Relaxed structures: I-43d Cu15Si4(100) on F-43m ZnTe(100)

2 cells of Cu15Si4(100) on 10 of ZnTe(100), with [01-1] along [02-1]; the film is strained by +0.3% and +0.3% in the plane and −0.2% along its normal. The learned potential PET-MAD placed the film on the substrate, for up to three pairs of terminations. DFT then relaxed up to 6 Å on each side of the interface, with the rest of the substrate held and the rest of the film rigid, and the same atoms of each slab alone.

The strained slab of I-43d Cu15Si4(100) alone (150 Cu and 40 Si atoms), relaxed in r2SCAN+rVV10:
190
Lattice="-4.303 12.909 0 -12.909 -4.303 0 0 0 25.6" pbc="T T F"
Cu -12.22 -0.041 7.189
Cu -7.909 8.563 7.194
Si -3.514 1.76 7.334
Cu -1.379 2.864 7.322
Cu -2.175 5.617 7.321
Si -12.115 6.066 7.335
Cu -9.979 7.164 7.32
Cu -10.791 9.954 7.327
Si -12.841 2.199 7.367
Si -8.535 10.801 7.368
Cu -5.166 0.056 7.654
Cu -13.768 4.364 7.655
Cu -2.618 -0.343 7.759
Cu -11.222 3.961 7.761
Cu -3.811 10.654 8.05
Cu -7.788 -0.503 8.058
Cu -0.093 0.247 8.068
Cu -10.598 1.514 8.081
Cu -8.118 2.038 8.052
Cu -8.692 4.544 8.075
Cu -3.488 8.113 8.056
Cu -6.289 10.122 8.078
Cu -5.609 2.562 8.213
Cu -14.21 6.868 8.214
Cu -10.141 -0.993 8.267
Cu -5.835 7.61 8.269
Cu -6.333 4.975 8.434
Cu -14.947 9.275 8.437
Cu -3.289 3.685 8.612
Cu -11.889 7.994 8.607
Si -8.441 -2.724 8.72
Si -12.349 -1.829 8.717
Si -4.129 5.884 8.716
Si -8.044 6.774 8.719
Cu -13.699 0.386 9.027
Cu -9.403 8.991 9.019
Cu -5.979 -1.628 9.295
Cu -1.825 1.535 9.303
Cu -14.591 2.671 9.28
Cu -10.428 5.84 9.302
Si -6.605 0.784 9.612
Si -9.776 3.201 9.621
Si -15.208 5.088 9.61
Si -5.471 11.81 9.62
Cu -4.18 1.151 9.672
Cu -12.189 2.725 9.664
Cu -12.784 5.457 9.674
Cu -7.881 11.331 9.664
Cu -9.13 0.872 9.959
Cu -7.24 3.111 10.001
Cu -15.845 7.409 10.006
Cu -4.824 9.482 9.958
Cu -11.507 0.076 10.167
Cu -7.204 8.687 10.159
Cu -10.395 -2.204 10.415
Cu -4.934 4.083 10.358
Cu -6.093 6.404 10.416
Cu -13.539 8.38 10.355
Cu -12.682 -3.408 10.574
Cu -8.03 -1.237 10.593
Cu -8.381 5.199 10.578
Cu -3.726 7.37 10.59
Cu -2.742 5.053 10.687
Cu -11.349 9.356 10.688
Cu -13.533 -1.128 10.86
Cu -9.227 7.482 10.859
Si -13.415 1.428 11.226
Si -2.999 2.581 11.188
Cu -11.126 4.381 11.249
Si -11.603 6.885 11.189
Si -9.111 10.034 11.224
Cu -5.242 -0.376 11.291
Cu -2.52 0.078 11.25
Cu -13.852 3.923 11.286
Cu -10.854 1.954 11.607
Cu -5.543 2.035 11.608
Cu -14.147 6.335 11.61
Cu -6.55 10.559 11.607
Cu -7.635 0.775 11.936
Cu -8.776 3.206 11.944
Cu -3.332 9.38 11.936
Cu -4.473 11.813 11.945
Si -9.866 -0.33 12.007
Si -6.584 4.327 12.038
Si -5.563 8.277 12.005
Si -15.189 8.63 12.037
Cu -9.024 -2.564 12.43
Cu -4.721 6.042 12.429
Cu -11.688 -2.083 12.501
Cu -7.385 6.523 12.502
Cu -6.546 -1.951 12.675
Cu -1.262 1.622 12.675
Cu -9.867 5.925 12.675
Cu -2.243 6.655 12.675
Cu -1.752 4.138 12.796
Cu -10.358 8.441 12.796
Cu -12.145 0.326 12.918
Cu -4.268 3.648 12.917
Cu -12.874 7.951 12.917
Cu -7.842 8.932 12.918
Cu -3.645 1.188 13.155
Cu -12.768 2.786 13.155
Cu -12.251 5.491 13.155
Cu -8.465 11.392 13.155
Si -10.568 3.625 13.529
Si -6.265 12.231 13.529
Si -5.876 0.33 13.565
Cu -9.436 1.415 13.622
Cu -7.012 2.56 13.637
Si -14.482 4.633 13.565
Cu -15.618 6.863 13.637
Cu -5.133 10.021 13.622
Cu -12.544 -3.943 13.986
Cu -8.169 -0.644 13.967
Cu -8.241 4.663 13.986
Cu -3.866 7.962 13.967
Cu -10.594 -0.932 14.336
Cu -5.832 4.942 14.302
Si -3.34 5.389 14.345
Cu -6.291 7.674 14.336
Cu -14.438 9.245 14.302
Si -11.946 9.692 14.345
Si -13.118 -1.41 14.402
Si -8.815 7.196 14.402
Cu -13.696 0.938 14.74
Cu -9.393 9.544 14.74
Cu -2.665 3.163 14.884
Cu -11.271 7.466 14.884
Cu -11.41 1.818 15.016
Cu -4.993 2.193 14.969
Cu -13.599 6.496 14.969
Cu -7.107 10.424 15.016
Cu -4.01 -0.173 15.175
Cu -1.701 0.958 15.209
Cu -12.616 4.13 15.175
Cu -10.307 5.261 15.209
Cu -6.266 -1.299 15.369
Cu -14.872 3.004 15.369
Cu -9.307 2.959 15.545
Cu -5.004 11.565 15.545
Cu -7.089 1.071 15.618
Cu -15.695 5.374 15.618
Cu -11.679 -2.572 15.906
Cu -8.923 -1.992 15.901
Si -9.418 0.436 15.934
Cu -7.376 6.034 15.906
Cu -4.62 6.614 15.901
Si -5.115 9.042 15.934
Si -6.994 3.599 15.955
Si -15.6 7.902 15.955
Cu -12.058 -0.21 16.296
Cu -4.573 4.204 16.309
Cu -7.755 8.396 16.296
Cu -13.179 8.507 16.309
Cu -2.325 5.153 16.555
Cu -10.931 9.456 16.555
Si -3.51 1.772 16.832
Si -12.116 6.075 16.832
Si -12.991 2.145 16.86
Cu -1.289 2.603 16.941
Cu -9.895 6.906 16.941
Si -8.688 10.751 16.86
Cu -2.566 -0.438 17.125
Cu -11.172 3.865 17.125
Cu -5.233 0.058 17.294
Cu -13.839 4.361 17.294
Cu -0.161 0.284 17.368
Cu -8.767 4.587 17.368
Cu -7.746 -0.38 17.515
Cu -10.74 1.506 17.519
Cu -8.261 2.096 17.533
Cu -5.736 2.414 17.534
Cu -14.342 6.717 17.534
Cu -3.443 8.226 17.515
Cu -6.437 10.112 17.519
Cu -3.958 10.702 17.533
Cu -10.173 -1.029 17.8
Cu -5.87 7.576 17.8
Cu -6.285 5.027 17.925
Cu -14.891 9.33 17.925
Si -8.412 -2.661 18.204
Si -12.282 -1.902 18.25
Cu -3.181 3.699 18.25
Si -4.109 5.945 18.204
Si -7.979 6.704 18.25
Cu -11.787 8.002 18.25
Cu -13.449 0.204 18.259
Cu -9.146 8.81 18.259
Cu -6.172 -1.996 18.401
Cu -14.778 2.307 18.401

The interface (150 Cu, 40 Si, 60 Te and 60 Zn atoms), relaxed in r2SCAN+rVV10:
310
Lattice="-4.303 12.909 0 -12.909 -4.303 0 0 0 43.2" pbc="T T F"
Te -8.602 -2.429 7.396
Te -12.907 -1.864 7.4
Zn -8.609 0.005 7.352
Zn -0.003 0.005 7.352
Te -12.905 1.874 7.396
Te -4.299 1.874 7.396
Te -8.604 2.439 7.4
Zn -12.912 4.308 7.352
Zn -4.306 4.308 7.352
Te -8.602 6.177 7.396
Te -12.907 6.742 7.4
Te -4.301 6.742 7.4
Zn -8.609 8.611 7.352
Te -4.299 10.48 7.396
Te -8.604 11.045 7.4
Zn -10.754 -2.151 8.989
Zn -6.453 -2.149 8.991
Zn -15.057 2.152 8.989
Zn -10.756 2.154 8.991
Zn -6.451 2.152 8.989
Zn -2.15 2.154 8.991
Zn -15.059 6.457 8.991
Zn -10.754 6.455 8.989
Zn -6.452 6.457 8.991
Zn -6.451 10.758 8.989
Te -10.744 0 10.526
Te -6.468 0.001 10.527
Te -2.138 0 10.526
Te -15.047 4.303 10.526
Te -10.771 4.304 10.527
Te -6.441 4.303 10.526
Te -2.165 4.304 10.527
Te -15.074 8.607 10.527
Te -10.744 8.606 10.526
Te -6.468 8.607 10.527
Zn -12.909 0 12.051
Zn -8.606 0 12.051
Zn -4.303 0 12.051
Zn 0 0 12.051
Zn -12.909 4.303 12.051
Zn -8.606 4.303 12.051
Zn -4.303 4.303 12.051
Zn -12.909 8.606 12.051
Zn -8.606 8.606 12.051
Zn -4.303 8.606 12.051
Te -12.909 -2.152 13.573
Te -8.606 -2.152 13.573
Te -12.909 2.151 13.573
Te -8.606 2.151 13.573
Te -4.303 2.151 13.573
Te -12.909 6.455 13.573
Te -8.606 6.454 13.573
Te -4.303 6.455 13.573
Te -8.606 10.757 13.573
Te -4.303 10.758 13.573
Zn -10.758 -2.152 15.094
Zn -6.455 -2.152 15.094
Zn -10.758 2.151 15.094
Zn -6.455 2.151 15.094
Zn -2.152 2.151 15.094
Zn -15.06 6.455 15.094
Zn -10.758 6.454 15.094
Zn -6.455 6.455 15.094
Zn -2.151 6.455 15.094
Zn -6.455 10.757 15.094
Te -10.758 0 16.615
Te -6.455 0 16.615
Te -2.152 0 16.615
Te -15.06 4.303 16.615
Te -10.758 4.303 16.615
Te -6.455 4.303 16.615
Te -2.152 4.303 16.615
Te -15.06 8.606 16.615
Te -10.758 8.606 16.615
Te -6.455 8.606 16.615
Zn -12.909 0 18.137
Zn -8.606 0 18.137
Zn -4.303 0 18.137
Zn 0 0 18.137
Zn -12.909 4.303 18.137
Zn -8.606 4.303 18.137
Zn -4.303 4.303 18.137
Zn -12.909 8.606 18.137
Zn -8.606 8.606 18.137
Zn -4.303 8.606 18.137
Te -8.686 -2.161 19.65
Te -4.255 2.13 19.587
Te -8.619 2.157 19.623
Te -8.648 6.429 19.615
Te -4.278 6.479 19.614
Te -8.637 10.777 19.588
Te -4.308 10.752 19.626
Te -12.828 -2.143 19.657
Te -12.825 2.176 19.746
Te -13 6.429 19.742
Zn -6.428 2.312 21.049
Zn -6.482 -2.102 21.062
Zn -2.114 2.08 21.085
Zn -6.465 6.449 21.113
Zn -6.484 10.594 21.083
Zn -15.052 2.335 21.154
Zn -10.782 6.27 21.16
Zn -10.752 -2.149 21.331
Zn -10.66 2.048 21.32
Zn -15.169 6.549 21.307
Te -6.767 0.106 22.495
Te -1.933 4.308 22.512
Te -5.723 4.359 22.494
Te -7.219 8.533 22.505
Te -10.991 8.602 22.516
Te -1.835 -0.124 22.555
Te -10.261 4.215 22.785
Te -15.586 4.389 22.774
Te -15.451 8.685 22.945
Te -10.37 -0.084 22.975
Zn -4.307 0.09 23.131
Zn -5.193 9.063 23.845
Zn -7.731 3.829 23.865
Zn -12.702 0.101 24.108
Zn -13.148 8.465 24.099
Cu -1.798 2.962 24.749
Cu -11.199 9.961 24.743
Cu -2.708 5.573 24.769
Cu -10.28 7.297 24.761
Si -3.974 1.91 24.877
Si -13.368 2.385 24.939
Si -12.525 6.186 24.942
Si -9.03 11.008 24.9
Cu -5.848 0.322 25.048
Cu -11.639 4.012 25.017
Cu -14.256 4.558 25.027
Cu -2.898 -0.35 25.1
Cu -8.256 -0.389 25.39
Cu -0.474 0.353 25.359
Cu -8.623 2.209 25.542
Cu -9.198 4.766 25.464
Cu -3.806 8.119 25.505
Cu -4.355 10.677 25.542
Cu -6.886 10.112 25.647
Cu -11.01 -3.472 25.654
Cu -10.617 -0.878 25.662
Cu -11.22 1.574 25.697
Cu -6.101 2.761 25.682
Cu -14.674 7.001 25.689
Cu -6.192 7.717 25.825
Cu -6.818 5.154 25.866
Si -8.78 -2.657 26.201
Si -12.832 -1.694 26.198
Si -4.537 5.915 26.249
Si -8.462 6.968 26.247
Cu -3.59 3.699 26.294
Cu -9.429 9.184 26.292
Cu -13.824 0.542 26.361
Cu -12.052 8.038 26.359
Cu -6.424 -1.562 26.688
Cu -2.265 1.548 26.68
Cu -15.006 2.688 26.742
Cu -10.888 5.882 26.746
Si -7.114 0.887 27.08
Cu -4.686 1.248 27.093
Cu -12.626 3.014 27.144
Si -10.238 3.375 27.089
Si -15.655 5.207 27.097
Cu -13.271 5.567 27.145
Cu -8.29 11.552 27.14
Si -5.872 11.982 27.08
Cu -9.583 1.024 27.426
Cu -16.313 7.557 27.42
Cu -7.709 3.214 27.531
Cu -5.285 9.64 27.508
Cu -10.801 -2.181 27.753
Cu -11.901 0.065 27.768
Cu -5.397 4.192 27.817
Cu -13.993 8.491 27.759
Cu -7.601 8.714 27.794
Cu -6.493 6.46 27.893
Cu -13.147 -3.261 28.018
Cu -8.461 -1.077 28.018
Cu -8.842 5.363 28.036
Cu -4.133 7.506 28.051
Cu -1.192 3.331 28.232
Cu -3.182 5.183 28.223
Cu -9.798 7.685 28.227
Cu -11.808 9.545 28.236
Si -3.475 2.685 28.644
Cu -5.723 -0.278 28.722
Cu -2.96 0.241 28.717
Si -13.823 1.564 28.651
Si -12.071 7.007 28.652
Si -9.528 10.173 28.658
Cu -14.32 4.052 28.76
Cu -11.577 4.519 28.76
Cu -11.303 2.085 29.067
Cu -5.972 2.146 29.076
Cu -14.599 6.484 29.071
Cu -6.995 10.722 29.099
Cu -8.081 0.919 29.415
Cu -9.242 3.361 29.428
Cu -3.758 9.518 29.425
Cu -4.902 11.959 29.415
Si -10.262 -0.197 29.486
Si -7.037 4.475 29.513
Si -5.961 8.399 29.508
Si -15.632 8.768 29.483
Cu -9.487 -2.427 29.872
Cu -12.109 -1.912 29.871
Cu -5.158 6.175 29.915
Cu -7.833 6.696 29.915
Cu -6.985 -1.806 30.146
Cu -1.701 1.768 30.146
Cu -10.306 6.071 30.146
Cu -2.682 6.8 30.146
Cu -2.191 4.284 30.267
Cu -10.797 8.587 30.267
Cu -12.584 0.472 30.388
Cu -4.707 3.794 30.388
Cu -13.313 8.097 30.388
Cu -8.281 9.078 30.388
Cu -4.601 -1.371 30.626
Cu -4.084 1.334 30.626
Cu -13.207 2.932 30.626
Cu -12.69 5.637 30.626
Si -2.387 -0.52 31.022
Si -6.3 0.483 31.022
Si -10.993 3.783 31.022
Si -14.906 4.786 31.022
Cu -9.864 1.553 31.108
Cu -7.431 2.71 31.109
Cu -16.037 7.013 31.109
Cu -5.561 10.159 31.108
Cu -12.986 -3.814 31.454
Cu -8.608 -0.528 31.454
Cu -8.683 4.792 31.454
Cu -4.305 8.078 31.454
Cu -10.571 -3.525 31.794
Si -13.512 -1.271 31.813
Cu -11.023 -0.816 31.795
Cu -6.268 5.081 31.794
Si -3.78 5.536 31.812
Si -9.209 7.335 31.813
Cu -6.72 7.79 31.795
Si -12.386 9.839 31.812
Cu -14.104 1.013 32.272
Cu -3.185 3.247 32.27
Cu -11.791 7.55 32.27
Cu -9.8 9.619 32.272
Cu -11.841 1.989 32.492
Cu -5.451 2.276 32.492
Cu -14.057 6.579 32.492
Cu -7.538 10.595 32.492
Cu -4.341 -0.019 32.673
Cu -12.947 4.284 32.673
Cu -6.603 -1.146 32.754
Cu -2.078 1.106 32.757
Cu -15.209 3.157 32.754
Cu -10.684 5.408 32.757
Cu -7.562 1.18 33.051
Cu -9.728 3.082 33.051
Cu -16.168 5.483 33.051
Cu -5.425 11.688 33.051
Cu -12.177 -2.454 33.398
Cu -9.413 -1.886 33.397
Si -9.875 0.546 33.427
Si -7.416 3.72 33.424
Cu -7.874 6.152 33.398
Cu -5.11 6.72 33.397
Si -16.022 8.023 33.424
Si -5.572 9.152 33.427
Cu -12.324 -0.038 33.803
Cu -4.965 4.303 33.8
Cu -13.571 8.606 33.8
Cu -8.021 8.568 33.803
Cu -1.557 3.139 34.005
Cu -2.823 5.425 34.004
Cu -10.163 7.442 34.005
Cu -11.429 9.728 34.004
Si -3.893 1.97 34.347
Si -13.399 2.294 34.347
Si -12.499 6.273 34.347
Si -9.096 10.9 34.347
Cu -3.001 -0.236 34.731
Cu -5.685 0.199 34.728
Cu -11.607 4.067 34.731
Cu -14.291 4.502 34.728
Cu -8.159 -0.316 34.948
Cu -0.526 0.28 34.946
Cu -9.132 4.583 34.946
Cu -3.856 8.29 34.948
Cu -11.121 1.717 35.019
Cu -8.644 2.133 35.019
Cu -6.17 2.551 35.019
Cu -14.776 6.854 35.019
Cu -6.818 10.323 35.019
Cu -4.341 10.739 35.019
Cu -10.994 -3.439 35.367
Cu -10.601 -0.909 35.363
Cu -6.691 5.167 35.367
Cu -6.299 7.697 35.363
Si -8.831 -2.531 35.712
Si -12.762 -1.809 35.714
Si -4.528 6.075 35.712
Si -8.459 6.797 35.714
Cu -13.818 0.358 35.757
Cu -3.478 3.902 35.754
Cu -12.084 8.205 35.754
Cu -9.515 8.964 35.757
Cu -6.565 -1.875 35.918
Cu -2.12 1.835 35.921
Cu -10.726 6.138 35.921
Cu -2.262 6.731 35.918

The strained slab of I-43d Cu15Si4(100) alone (150 Cu and 40 Si atoms), relaxed in r2SCAN+rVV10:
190
Lattice="-4.303 12.909 0 -12.909 -4.303 0 0 0 25.6" pbc="T T F"
Si -3.953 1.869 7.238
Si -13.344 2.392 7.237
Si -12.559 6.172 7.238
Si -9.041 10.998 7.237
Cu -1.791 2.953 7.299
Cu -2.594 5.605 7.297
Cu -10.398 7.262 7.299
Cu -11.2 9.907 7.298
Cu -3.052 -0.257 7.587
Cu -5.637 0.215 7.591
Cu -11.659 4.046 7.588
Cu -14.243 4.518 7.59
Cu -8.194 -0.414 7.983
Cu -0.497 0.374 7.982
Cu -8.649 2.132 7.97
Cu -9.102 4.677 7.982
Cu -3.89 8.191 7.982
Cu -4.346 10.738 7.97
Cu -11.218 1.559 8.101
Cu -6.08 2.703 8.098
Cu -14.686 7.005 8.099
Cu -6.915 10.166 8.101
Cu -11.056 -3.477 8.3
Cu -10.542 -0.867 8.303
Cu -6.752 5.13 8.299
Cu -6.239 7.739 8.303
Si -8.851 -2.641 8.635
Si -12.747 -1.705 8.636
Cu -13.601 0.52 8.576
Cu -3.691 3.74 8.579
Si -4.547 5.965 8.635
Si -8.444 6.902 8.636
Cu -12.3 8.043 8.58
Cu -9.298 9.128 8.58
Cu -6.398 -1.595 9.191
Cu -2.296 1.549 9.191
Cu -15.003 2.708 9.191
Cu -10.901 5.854 9.19
Si -7.07 0.93 9.518
Si -10.227 3.333 9.518
Si -15.676 5.232 9.518
Si -5.925 11.939 9.518
Cu -4.04 -1.34 9.579
Cu -4.654 1.306 9.582
Cu -12.645 2.962 9.58
Cu -13.26 5.608 9.582
Cu -9.592 0.982 9.87
Cu -7.704 3.283 9.868
Cu -16.31 7.584 9.869
Cu -5.289 9.588 9.869
Cu -10.801 -2.174 10.347
Cu -11.927 0.085 10.254
Cu -5.37 4.174 10.253
Cu -6.497 6.431 10.346
Cu -13.977 8.478 10.254
Cu -7.623 8.689 10.255
Cu -13.158 -3.229 10.502
Cu -8.444 -1.116 10.501
Cu -8.856 5.378 10.503
Cu -4.14 7.489 10.501
Cu -1.214 3.385 10.592
Cu -3.175 5.18 10.595
Cu -9.82 7.689 10.593
Cu -11.782 9.483 10.595
Si -13.84 1.553 11.082
Si -3.456 2.709 11.083
Si -12.062 7.012 11.083
Si -9.536 10.159 11.082
Cu -5.717 -0.247 11.184
Cu -2.975 0.206 11.184
Cu -14.323 4.056 11.184
Cu -11.58 4.509 11.184
Cu -11.293 2.093 11.508
Cu -6.006 2.169 11.51
Cu -14.611 6.472 11.51
Cu -6.991 10.698 11.507
Cu -8.084 0.913 11.845
Cu -9.213 3.346 11.844
Cu -3.781 9.519 11.844
Cu -4.911 11.952 11.844
Si -10.267 -0.206 11.938
Si -7.03 4.466 11.938
Si -5.964 8.4 11.938
Si -15.636 8.769 11.938
Cu -9.461 -2.427 12.359
Cu -12.138 -1.917 12.361
Cu -5.158 6.179 12.36
Cu -7.835 6.689 12.36
Cu -6.987 -1.808 12.575
Cu -1.703 1.766 12.575
Cu -10.309 6.069 12.575
Cu -2.684 6.798 12.575
Cu -2.193 4.282 12.697
Cu -10.799 8.585 12.697
Cu -12.587 0.47 12.818
Cu -4.71 3.792 12.818
Cu -13.316 8.095 12.818
Cu -8.284 9.076 12.818
Cu -4.603 -1.373 13.055
Cu -4.087 1.332 13.055
Cu -13.209 2.93 13.055
Cu -12.693 5.635 13.055
Si -2.39 -0.522 13.451
Si -6.303 0.482 13.451
Cu -9.866 1.551 13.538
Cu -7.434 2.708 13.538
Si -10.996 3.781 13.451
Si -14.909 4.785 13.451
Cu -16.04 7.011 13.538
Cu -5.563 10.157 13.538
Cu -12.988 -3.815 13.883
Cu -8.61 -0.53 13.883
Cu -8.685 4.79 13.883
Cu -4.307 8.076 13.883
Si -13.514 -1.273 14.242
Cu -11.025 -0.817 14.224
Cu -6.271 5.079 14.223
Si -3.783 5.534 14.241
Si -9.211 7.333 14.242
Cu -6.722 7.789 14.224
Cu -14.877 9.382 14.223
Si -12.389 9.837 14.241
Cu -14.106 1.011 14.701
Cu -3.188 3.245 14.699
Cu -11.794 7.548 14.699
Cu -9.803 9.617 14.701
Cu -11.844 1.987 14.922
Cu -5.454 2.274 14.921
Cu -14.06 6.577 14.921
Cu -7.541 10.593 14.922
Cu -4.344 -0.021 15.102
Cu -12.95 4.282 15.102
Cu -6.606 -1.148 15.183
Cu -2.081 1.104 15.187
Cu -15.212 3.155 15.183
Cu -10.687 5.407 15.187
Cu -7.565 1.179 15.481
Cu -9.73 3.08 15.48
Cu -3.262 9.784 15.481
Cu -5.427 11.686 15.48
Cu -12.179 -2.456 15.827
Cu -9.415 -1.888 15.826
Cu -7.876 6.15 15.827
Cu -5.112 6.718 15.826
Si -9.878 0.544 15.856
Si -7.419 3.719 15.853
Si -16.025 8.021 15.853
Si -5.575 9.15 15.856
Cu -12.327 -0.04 16.232
Cu -4.967 4.301 16.229
Cu -13.573 8.604 16.229
Cu -8.024 8.566 16.232
Cu -1.56 3.137 16.435
Cu -2.825 5.423 16.434
Cu -10.166 7.44 16.435
Cu -11.431 9.726 16.434
Si -3.895 1.968 16.776
Si -13.401 2.292 16.776
Si -12.501 6.271 16.776
Si -9.098 10.898 16.776
Cu -3.004 -0.238 17.16
Cu -5.687 0.197 17.157
Cu -11.61 4.065 17.16
Cu -14.293 4.5 17.157
Cu -8.161 -0.318 17.377
Cu -0.529 0.278 17.375
Cu -11.123 1.715 17.448
Cu -8.646 2.131 17.448
Cu -6.172 2.549 17.448
Cu -9.135 4.581 17.375
Cu -14.778 6.852 17.448
Cu -3.858 8.288 17.377
Cu -6.82 10.321 17.448
Cu -4.343 10.737 17.448
Cu -10.997 -3.441 17.796
Cu -10.604 -0.91 17.792
Cu -6.694 5.165 17.796
Cu -6.301 7.695 17.792
Si -8.834 -2.533 18.141
Si -12.765 -1.811 18.143
Si -4.531 6.073 18.141
Si -8.462 6.795 18.143
Cu -13.82 0.357 18.186
Cu -3.481 3.9 18.183
Cu -12.087 8.203 18.183
Cu -9.517 8.963 18.186
Cu -6.568 -1.877 18.347
Cu -2.265 6.729 18.347
Cu -2.122 1.833 18.35
Cu -10.728 6.136 18.35
